Relaxed surfaces of GaSn2Sb (I-42d)

Miller indices refer to the conventional cell with roughly a = 6.4 Å, c = 13.0 Å. A slab's termination, or an adsorbate's site, needn't be the most stable one. Unless it was free, the lattice is the bulk crystal's, which may come from another functional.

A (107) slab (24 Ga, 24 Sb and 48 Sn atoms), relaxed in r2SCAN+rVV10 with the first 34 atoms held:
96
Lattice="12.662 0 0 -3.1655 23.0525 0 0 0 24.7564" pbc="T T F"
Sb 0 13.512 10.632
Sb 6.331 13.512 10.632
Sn 1.778 18.514 10.85
Sn 8.109 18.514 10.85
Sb 3.165 0.464 11.069
Sb 9.496 0.464 11.069
Sn 4.748 5.279 11.341
Sn 11.079 5.279 11.341
Ga 3.165 10.469 11.505
Ga 9.496 10.469 11.505
Sn -1.778 15.472 11.723
Sn 4.553 15.472 11.723
Ga 3.165 20.474 11.942
Ga 9.496 20.474 11.942
Sn 1.583 2.611 12.106
Sn 7.914 2.611 12.106
Sb 0 7.426 12.378
Sb 6.331 7.426 12.378
Sn 1.778 12.429 12.596
Sn 8.109 12.429 12.596
Sb 0 17.431 12.815
Sb 6.331 17.431 12.815
Sn 1.583 22.246 13.087
Sn 7.914 22.246 13.087
Ga 3.165 4.384 13.251
Ga 9.496 4.384 13.251
Sn 4.553 9.386 13.469
Sn 10.884 9.386 13.469
Ga 3.165 14.389 13.688
Ga 9.496 14.389 13.688
Sn -1.583 19.578 13.852
Sn 4.748 19.578 13.852
Sb 0 1.341 14.124
Sb 6.331 1.341 14.124
Sb 8.848 2.373 7.322
Sb 8.793 12.012 7.537
Sb 2.459 12.196 7.522
Sn 1.396 5.116 7.996
Sn 6.238 7.596 8.004
Sn -0.073 7.762 7.987
Ga 6.784 10.334 8.381
Ga 0.528 10.422 8.372
Sn 7.761 14.642 8.465
Ga 6.94 0.86 8.561
Sn 7.839 4.782 8.634
Sn -0.885 16.845 8.629
Sn 1.548 14.802 8.655
Sb 0.189 19.5 8.696
Sb 6.764 20.048 8.747
Sn 4.453 1.857 8.778
Sn 5.795 17.053 8.795
Ga 8.658 22.165 8.782
Sn 11.093 1.774 9.023
Sb 3.574 6.738 9.219
Sb 9.902 6.756 9.219
Sn 10.931 11.428 9.472
Sn 4.561 11.481 9.481
Ga 3.263 16.636 9.643
Ga 9.363 16.412 9.668
Sn 4.57 21.601 9.883
Sn -1.661 21.354 9.954
Ga 0.194 3.702 10.064
Ga 6.186 3.376 10.243
Sn 1.667 8.61 10.347
Sn 7.969 8.584 10.342
Sn 1.78 6.313 14.36
Sn 8.082 6.316 14.377
Sb 6.238 11.416 14.441
Sb 0.02 11.314 14.659
Sn 8.009 16.25 14.858
Sn 1.633 16.331 14.879
Ga 6.227 21.421 15.084
Ga -0.169 21.527 15.064
Sn 4.595 3.39 15.245
Sn 10.854 3.315 15.252
Ga 9.521 8.244 15.489
Ga 2.959 8.433 15.537
Sn 10.826 13.32 15.694
Sn 4.451 13.233 15.817
Sn 8.691 20.811 15.933
Ga -0.806 15.833 15.993
Sb 9.994 17.975 16.033
Sb 3.373 18.349 16.034
Ga 6.93 14.169 16.23
Sn 2.16 20.914 16.169
Sn 4.386 22.949 16.332
Ga 2.135 2.642 16.417
Ga 8.317 2.674 16.449
Sb 0.238 4.975 16.447
Sn 5.489 7.928 16.363
Sn 7.78 10.056 16.413
Sn -1.982 23.017 16.371
Sb 6.574 5.081 16.502
Sn -0.723 7.754 16.495
Sn 1.25 9.965 16.958
Sb 8.727 12.609 17.545

A (110) slab (6 Ga, 6 Sb and 12 Sn atoms), relaxed in r2SCAN+rVV10:
24
Lattice="7.7757 0 0 -2.6211 7.3207 0 0 0 25.7476" pbc="T T F"
Sn -0.283 2.718 6.807
Sb -2.386 7.145 7.004
Ga 2.072 3.731 7.657
Sn 2.844 6.244 7.763
Sn 3.888 2.73 9.4
Sb -1.158 3.689 9.446
Ga 3.86 0.069 9.492
Sn -1.291 6.559 9.569
Sn 2.674 6.546 11.59
Ga 0.048 0.001 11.74
Sb 2.585 3.68 11.774
Sn -0.088 2.635 11.878
Sn -1.398 6.295 13.869
Sb 3.896 0.019 13.973
Ga -1.262 3.661 14.007
Sn 3.985 2.886 14.157
Sn 0.02 2.899 16.179
Sb 0.152 0.028 16.302
Ga 2.55 3.73 16.256
Sn 2.577 6.39 16.348
Sn 4.155 2.584 17.984
Ga 3.382 0.07 18.09
Sb -1.075 3.485 18.743
Sn -1.594 6.378 18.941

A (111) slab (10 Ga, 10 Sb and 20 Sn atoms), relaxed in r2SCAN+rVV10 with the first 16 atoms held:
40
Lattice="8.9534 0 0 -4.4767 13.4806 0 0 0 24.4388" pbc="T T F"
Sn 0.138 0.802 10.307
Sn 4.339 0.71 10.567
Ga 2.238 2.255 10.965
Sb 6.715 2.255 10.965
Sn 2.1 10.541 11.363
Sn -2.1 10.449 11.623
Ga 0 11.994 12.021
Sb 4.477 11.994 12.021
Sn 4.615 6.799 12.418
Sn -0.138 6.707 12.678
Ga -2.238 8.252 13.076
Sb 2.238 8.252 13.076
Sn 2.1 3.057 13.474
Sn 6.853 2.965 13.734
Ga 0 4.51 14.132
Sb 4.477 4.51 14.132
Sn -1.935 12.011 6.786
Sb 4.592 0.428 7.732
Sn -0.249 8.167 7.886
Sn 2.273 12.116 7.98
Ga -4.152 12.881 8.011
Ga 1.801 9.657 8.784
Sb -2.416 9.936 8.841
Sn 6.729 4.349 8.912
Sn 4.131 8.393 8.942
Ga 4.735 5.967 9.823
Sn 2.413 4.669 9.915
Sb -0.071 6.054 9.889
Sn -0.113 12.647 14.589
Ga 6.612 0.526 14.712
Sn 4.532 12.857 14.788
Sb 2.311 0.972 15.457
Sn -2.1 8.915 15.638
Ga 4.62 10.347 15.654
Sn 2.272 9.089 15.814
Sn 0.03 5.755 16.421
Sb -0.02 10.615 16.591
Ga 2.531 6.555 16.704
Sn 4.623 4.876 17.033
Sb -2.252 6.858 17.613

A (305) slab (28 Ga, 28 Sb and 56 Sn atoms), relaxed in r2SCAN+rVV10 with the first 38 atoms held:
112
Lattice="6.331 0 0 0 49.5702 0 0 0 25.648" pbc="T T F"
Sb 0 18.721 10.997
Sb 3.165 43.506 10.997
Sn 4.553 16.487 11.2
Sn 1.388 41.272 11.2
Sb 0 14.253 11.403
Sb 3.165 39.038 11.403
Ga 0 9.785 11.809
Sn 4.748 11.895 11.756
Ga 3.165 34.57 11.809
Sn 1.583 36.68 11.756
Sn 4.943 7.551 12.012
Sn 1.778 32.336 12.012
Ga 0 5.318 12.215
Ga 3.165 30.103 12.215
Sn 4.748 3.208 12.268
Sn 1.583 27.993 12.268
Sb 0 0.85 12.621
Sb 3.165 25.635 12.621
Sn 1.388 23.401 12.824
Sn 4.553 48.186 12.824
Sb 3.165 21.167 13.027
Sb 0 45.952 13.027
Ga 3.165 16.699 13.433
Sn 1.583 18.809 13.38
Ga 0 41.484 13.433
Sn 4.748 43.594 13.38
Sn 1.778 14.465 13.636
Sn 4.943 39.251 13.636
Ga 3.165 12.232 13.839
Ga 0 37.017 13.839
Sn 1.583 10.122 13.892
Sn 4.748 34.907 13.892
Sb 3.165 7.764 14.245
Sb 0 32.549 14.245
Sn 1.388 5.53 14.448
Sn 4.553 30.315 14.448
Sb 3.165 3.296 14.651
Sb 0 28.081 14.651
Sn 4.688 7.301 7.203
Sn 5.423 12.32 7.248
Sn 1.237 31.742 7.164
Sb 0.239 5.019 7.525
Sb 3.359 29.707 7.541
Ga 5.892 9.701 7.816
Sb 0.196 0.547 7.899
Sb 3.373 25.24 7.919
Ga 3.026 33.488 8.101
Sn 1.148 18.37 8.355
Sn 4.413 43.161 8.417
Sn 5.037 2.892 8.531
Sn 1.847 27.544 8.54
Sn 1.863 23.01 8.818
Sn 4.552 38.658 8.836
Sn 1.319 13.845 8.861
Sn 5.1 47.87 8.865
Ga 2.673 20.486 9.013
Ga 5.877 45.327 9.029
Sb 0.344 36.637 9.16
Sb 3.37 11.84 9.298
Ga 2.573 16.266 9.32
Ga 5.771 41.011 9.393
Sn 1.533 9.616 9.599
Sb 3.274 7.38 9.709
Sn 4.813 34.593 9.721
Sb 0.023 32.158 9.778
Sn 1.516 5.137 10.067
Sn 4.658 29.869 10.079
Ga 3.026 2.982 10.218
Ga 6.183 27.734 10.232
Sn 1.721 0.68 10.326
Sn 4.889 25.439 10.339
Sn 4.725 21.078 10.632
Ga 6.284 23.222 10.565
Ga 3.134 48.044 10.56
Sn 1.6 45.882 10.663
Sn 1.6 0.92 14.985
Sn 4.725 25.724 15.016
Ga 6.284 23.58 15.083
Ga 3.134 48.328 15.088
Sn 4.889 21.363 15.309
Sn 1.721 46.122 15.322
Ga 6.183 19.068 15.416
Ga 3.026 43.82 15.43
Sn 4.658 16.933 15.569
Sn 1.516 41.665 15.581
Sn 4.813 12.209 15.927
Sb 0.023 14.644 15.87
Sb 3.274 39.422 15.939
Sn 1.533 37.186 16.049
Ga 5.771 5.791 16.255
Ga 2.573 30.536 16.328
Sb 3.37 34.962 16.35
Sb 0.344 10.165 16.488
Ga 5.877 1.475 16.619
Ga 2.673 26.316 16.635
Sn 4.552 8.144 16.812
Sn 1.863 23.792 16.83
Sn 1.319 32.957 16.787
Sn 5.1 48.502 16.783
Sn 1.847 19.258 17.108
Sn 5.037 43.91 17.117
Sn 4.413 3.641 17.231
Sn 1.148 28.432 17.293
Ga 3.026 13.314 17.547
Sb 3.373 21.562 17.729
Sb 0.196 46.255 17.749
Ga 5.892 37.101 17.832
Sb 3.359 17.095 18.107
Sb 0.239 41.783 18.123
Sn 5.423 34.482 18.4
Sn 4.688 39.501 18.445
Sn 1.237 15.06 18.484

A (305) slab (14 Ga, 14 Sb and 28 Sn atoms), relaxed in r2SCAN+rVV10 with the first 21 atoms held:
56
Lattice="6.331 0 0 -3.1655 24.7851 0 0 0 25.445" pbc="T T F"
Sn -1.583 21.079 10.644
Ga 0 23.189 10.591
Sb 0 18.721 10.997
Sn -1.778 16.487 11.2
Sb 0 14.253 11.403
Ga 0 9.785 11.809
Sn 4.748 11.895 11.756
Sn 4.943 7.551 12.012
Ga 0 5.318 12.215
Sn 4.748 3.208 12.268
Sb 0 0.85 12.621
Sn 1.388 23.401 12.824
Sb 3.165 21.167 13.027
Ga 3.165 16.699 13.433
Sn 1.583 18.809 13.38
Sn 1.778 14.465 13.636
Ga 3.165 12.232 13.839
Sn 1.583 10.122 13.892
Sb 3.165 7.764 14.245
Sn 1.388 5.53 14.448
Sb 3.165 3.296 14.651
Sn 4.695 7.286 7.209
Sn -0.918 12.311 7.25
Sb 0.24 4.999 7.528
Ga -0.447 9.693 7.827
Sb 0.214 0.534 7.924
Sn 1.175 18.394 8.365
Sn 5.048 2.876 8.56
Sn 1.92 23.067 8.832
Sn 1.31 13.848 8.857
Ga 2.697 20.53 9.002
Sb 3.361 11.841 9.302
Ga 2.585 16.265 9.309
Sn 1.534 9.607 9.601
Sb 3.273 7.368 9.71
Sn 1.517 5.117 10.069
Ga 3.019 2.953 10.227
Sn 1.751 0.628 10.346
Sn 1.582 0.931 14.997
Ga -0.034 23.566 15.086
Sn -1.446 21.36 15.314
Ga -0.145 19.068 15.42
Sn -1.678 16.938 15.572
Sn -1.519 12.214 15.925
Sb 0.019 14.649 15.865
Ga -0.569 5.81 16.243
Sb 0.35 10.179 16.49
Ga 5.864 1.531 16.623
Sn 4.555 8.162 16.812
Sn 1.909 23.781 16.798
Sn 1.844 19.24 17.119
Sn 4.389 3.68 17.238
Ga 3.012 13.301 17.541
Sb 3.371 21.543 17.742
Sb 3.356 17.078 18.114
Sn 1.228 15.049 18.482

A (211) slab (8 Ga, 8 Sb and 16 Sn atoms), relaxed in r2SCAN+rVV10 with the first 12 atoms held:
32
Lattice="7.7757 0 0 0.0438 11.8584 0 0 0 24.9039" pbc="T T F"
Ga 2.621 6.779 10.595
Sn 0.112 7.47 11.025
Sb 1.311 2.544 11.285
Sn 6.419 3.444 11.801
Sb 0.044 10.168 11.976
Sn 5.152 11.172 12.237
Ga 6.509 5.934 12.667
Sn 4 6.729 12.842
Ga 5.198 1.699 13.358
Sn 2.69 2.39 13.789
Sb 3.932 9.323 14.049
Sn 1.264 10.223 14.565
Sn 6.153 5.655 7.108
Sn 4.87 0.823 7.615
Ga 0.735 4.773 7.979
Ga 7.007 11.248 8.493
Sb 6.693 8.279 8.561
Sb 5.498 3.408 9.051
Sn 4.026 8.679 9.417
Sn 2.801 4.314 9.578
Ga 4.023 11.277 9.766
Sn 1.41 11.778 10.03
Sb 2.601 5.087 14.749
Sn 7.632 5.944 15.065
Ga 1.283 0.828 15.514
Sn 6.576 1.717 15.621
Ga 7.274 8.518 15.667
Sn 4.892 9.155 16.791
Sb 6.618 4.177 17.031
Sn 3.233 1.697 17.066
Sn 3.752 4.608 17.417
Sb 5.417 0.045 17.622

A (213) slab (10 Ga, 10 Sb and 20 Sn atoms), relaxed in r2SCAN+rVV10 with the first 15 atoms held:
40
Lattice="7.7757 0 0 2.5773 13.9199 0 0 0 25.83" pbc="T T F"
Sn 1.242 0.312 10.817
Ga 5.198 11.995 11.038
Sn 5.289 2.531 11.188
Ga 6.509 0.235 11.627
Sn 1.401 4.957 11.849
Sb 2.621 2.394 12.216
Sn 5.13 7.057 12.655
Sb 6.509 4.554 12.804
Sn 9.018 8.951 13.171
Ga 2.621 6.713 13.393
Sn 5.289 11.17 13.542
Ga 6.509 8.873 13.981
Sn 9.177 13.595 14.203
Sb 2.621 11.032 14.57
Sn 2.553 1.776 15.009
Sb 8.537 13.276 7.689
Sb 1.03 0.888 7.984
Sn 4.066 1.341 8.025
Sn 8.033 3.553 8.544
Sn 7.898 8.182 8.498
Ga 5.403 3.548 8.649
Sn 3.932 5.65 9.08
Sn 4 10.403 9.181
Ga 1.317 5.886 9.284
Sb 5.369 7.922 9.911
Sn 7.756 12.327 10.279
Sb 9.235 9.86 10.47
Sb 6.532 13.176 15.16
Sn 6.69 3.696 15.586
Ga 4.038 3.866 15.804
Ga 7.832 1.254 15.973
Sn 2.632 6.113 15.981
Sn 6.556 8.145 16.53
Sb 7.881 5.709 17.243
Sn 2.827 10.368 17.36
Ga 7.887 10.266 17.504
Sb 4.03 7.808 17.812
Ga 4.098 12.723 18.048
Sn 6.899 12.744 17.966
Sn 7.146 0.408 18.44

A (113) slab (14 Ga, 14 Sb and 28 Sn atoms), relaxed in r2SCAN+rVV10 with the first 21 atoms held:
56
Lattice="8.9534 0 0 4.4767 18.4946 0 0 0 24.7625" pbc="T T F"
Sn 6.853 7.549 10.408
Sb 2.238 4.931 10.697
Ga 6.715 4.931 10.697
Sn 4.615 11.561 10.987
Sn 8.815 11.36 11.177
Sb 4.477 8.742 11.467
Ga 8.953 8.742 11.467
Sn 11.054 15.372 11.757
Sn 6.853 15.171 11.946
Ga 6.715 12.553 12.236
Sb 11.192 12.553 12.236
Sn 9.091 0.688 12.526
Sn 4.339 0.488 12.716
Sb 4.477 16.364 13.006
Ga 8.953 16.364 13.006
Sn 6.577 4.499 13.296
Sn 2.376 4.299 13.485
Ga 2.238 1.681 13.775
Sb 6.715 1.681 13.775
Sn 9.091 8.31 14.065
Sn 4.339 8.11 14.255
Sn 11.114 9.865 7.506
Sn 8.768 14.63 7.518
Sb 6.655 8.016 7.591
Sn 6.379 10.77 8.069
Ga 3.922 11.783 8.347
Sn 6.673 18.486 8.254
Ga 4.285 6.885 8.358
Sb 9.031 11.803 8.379
Sn 4.05 14.445 8.666
Ga 10.714 15.741 9.041
Sn 4.621 4.106 9.21
Sb 6.596 15.685 9.169
Sn 11.21 18.305 9.418
Ga 9.133 0.882 9.806
Sb 4.322 1.221 9.903
Sn 2.136 7.942 9.972
Sn 8.823 3.48 10.17
Ga 4.401 5.517 14.603
Sb 8.96 5.477 14.605
Ga 11.208 9.59 14.846
Sn 6.791 11.838 14.796
Sn 11.18 12.206 15.098
Ga 4.658 13.205 15.514
Sb 6.738 9.099 15.563
Sn 8.795 15.758 15.595
Sn 4.543 15.838 15.846
Ga 11.085 16.871 16.249
Sn 2.301 1.234 16.374
Sb 8.821 13.031 16.437
Sn 6.859 0.993 16.586
Sn 5.616 4.5 16.679
Ga 9.011 2.565 17.003
Sb 6.767 16.981 17.204
Sn 8.383 5.145 17.45
Sb 4.579 2.159 17.857

A (323) slab (28 Ga, 28 Sb and 56 Sn atoms), relaxed in r2SCAN+rVV10 with the first 42 atoms held:
112
Lattice="14.2045 0 0 -5.6435 22.118 0 0 0 25.6883" pbc="T T F"
Sb -1.411 9.607 10.843
Sb 2.87 20.666 10.843
Sn 13.4 0.359 10.896
Sn 3.476 11.419 10.896
Ga 11.359 1.992 11.248
Ga 1.435 13.051 11.248
Sn 2.128 3.882 11.551
Sn 6.409 14.941 11.551
Ga 0 5.436 11.654
Ga 4.281 16.495 11.654
Sn 5.061 7.069 12.007
Sn 9.341 18.128 12.007
Sb 2.846 8.881 12.059
Sb 7.126 19.94 12.059
Sn 7.82 10.435 12.162
Sn -2.104 21.494 12.162
Sb 1.411 1.266 12.465
Sn 6.298 3.078 12.518
Sb 5.691 12.325 12.465
Sn 10.578 14.137 12.518
Ga 4.257 4.71 12.871
Ga 8.537 15.769 12.871
Sn 9.231 6.6 13.173
Sn -0.693 17.659 13.173
Ga 7.102 8.155 13.276
Ga -2.822 19.214 13.276
Sn -2.041 9.787 13.629
Sn 2.239 20.846 13.629
Sb 5.667 0.54 13.682
Sb 9.948 11.599 13.682
Sn 10.641 2.095 13.784
Sn 0.717 13.154 13.784
Sb 8.513 3.984 14.087
Sn -0.804 5.796 14.14
Sb -1.411 15.043 14.087
Sn 3.476 16.855 14.14
Ga 11.359 7.429 14.493
Ga 1.435 18.488 14.493
Sn 2.128 9.318 14.795
Sn 6.409 20.377 14.795
Ga 0 10.873 14.898
Ga 4.281 21.932 14.898
Sn 3.902 5.422 7.21
Sn 8.039 16.83 7.307
Sb 10.396 1.031 7.367
Sb 12.155 3.365 7.595
Sn 6.484 9.143 7.612
Sb 3.404 16.026 7.671
Sn 5.914 20.472 7.735
Sn 0.206 1.787 8.059
Sn 4.822 13.651 8.117
Ga 5.588 17.673 8.141
Ga 8.355 21.297 8.444
Sn 7.852 5.125 8.549
Ga 2.26 7.003 8.532
Sn -1.965 16.02 8.51
Ga 4.938 10.993 8.717
Sb 2.68 3.214 8.828
Sb 7.398 14.465 8.87
Sn 0.99 19.458 8.926
Sn -3.461 20.391 8.87
Sn 10.71 8.504 8.988
Sb 5.553 6.856 9.207
Sb -4.2 17.716 9.245
Sn 4.991 1.551 9.304
Sn 9.251 12.335 9.328
Ga 8.356 9.862 9.508
Ga -1.044 21.091 9.631
Ga -2.913 13.906 9.928
Sn 9.201 1.174 9.971
Ga 7.162 2.93 9.966
Sn -0.863 12.315 10.318
Sn 2.26 15.466 10.322
Sn 12.113 4.325 10.36
Sb 9.865 6.128 10.423
Sb -0.063 17.173 10.405
Sn 5.011 18.855 10.549
Sn 0.729 7.745 10.597
Sn 0.752 1.53 15.264
Sn 4.984 12.58 15.261
Sb 12.725 3.338 15.407
Sb 2.733 14.355 15.417
Sn 7.813 16.302 15.388
Sn 3.839 4.91 15.488
Sb 1.515 6.654 15.647
Ga 8.826 21.056 15.629
Ga 4.543 9.973 15.671
Sn 6.587 8.328 15.893
Ga 7.263 13.785 15.93
Sb 5.52 17.883 15.948
Sn -3.307 19.463 15.874
Ga 3.133 2.436 16.03
Sn 9.213 12.038 16.421
Sn 5.113 0.741 16.52
Sn 7.985 4.034 16.888
Sn -2.063 15.58 16.861
Sn 10.631 7.964 17.029
Ga 7.722 1.276 17.112
Ga -2.561 12.954 17.085
Sn 1.141 19.023 17.074
Sb -4.386 17.196 17.202
Sb 5.795 5.932 17.292
Sn -0.348 11.578 17.418
Ga 10.283 5.355 17.542
Ga 0.517 16.364 17.489
Sn 3.454 21.148 17.504
Sn -0.478 6.681 17.696
Sb 8.413 9.601 17.682
Sb -1.332 20.391 17.683
Sn 1.719 13.928 18.118
Sn 12.548 4.053 18.232
Sb -1.433 9.124 18.688
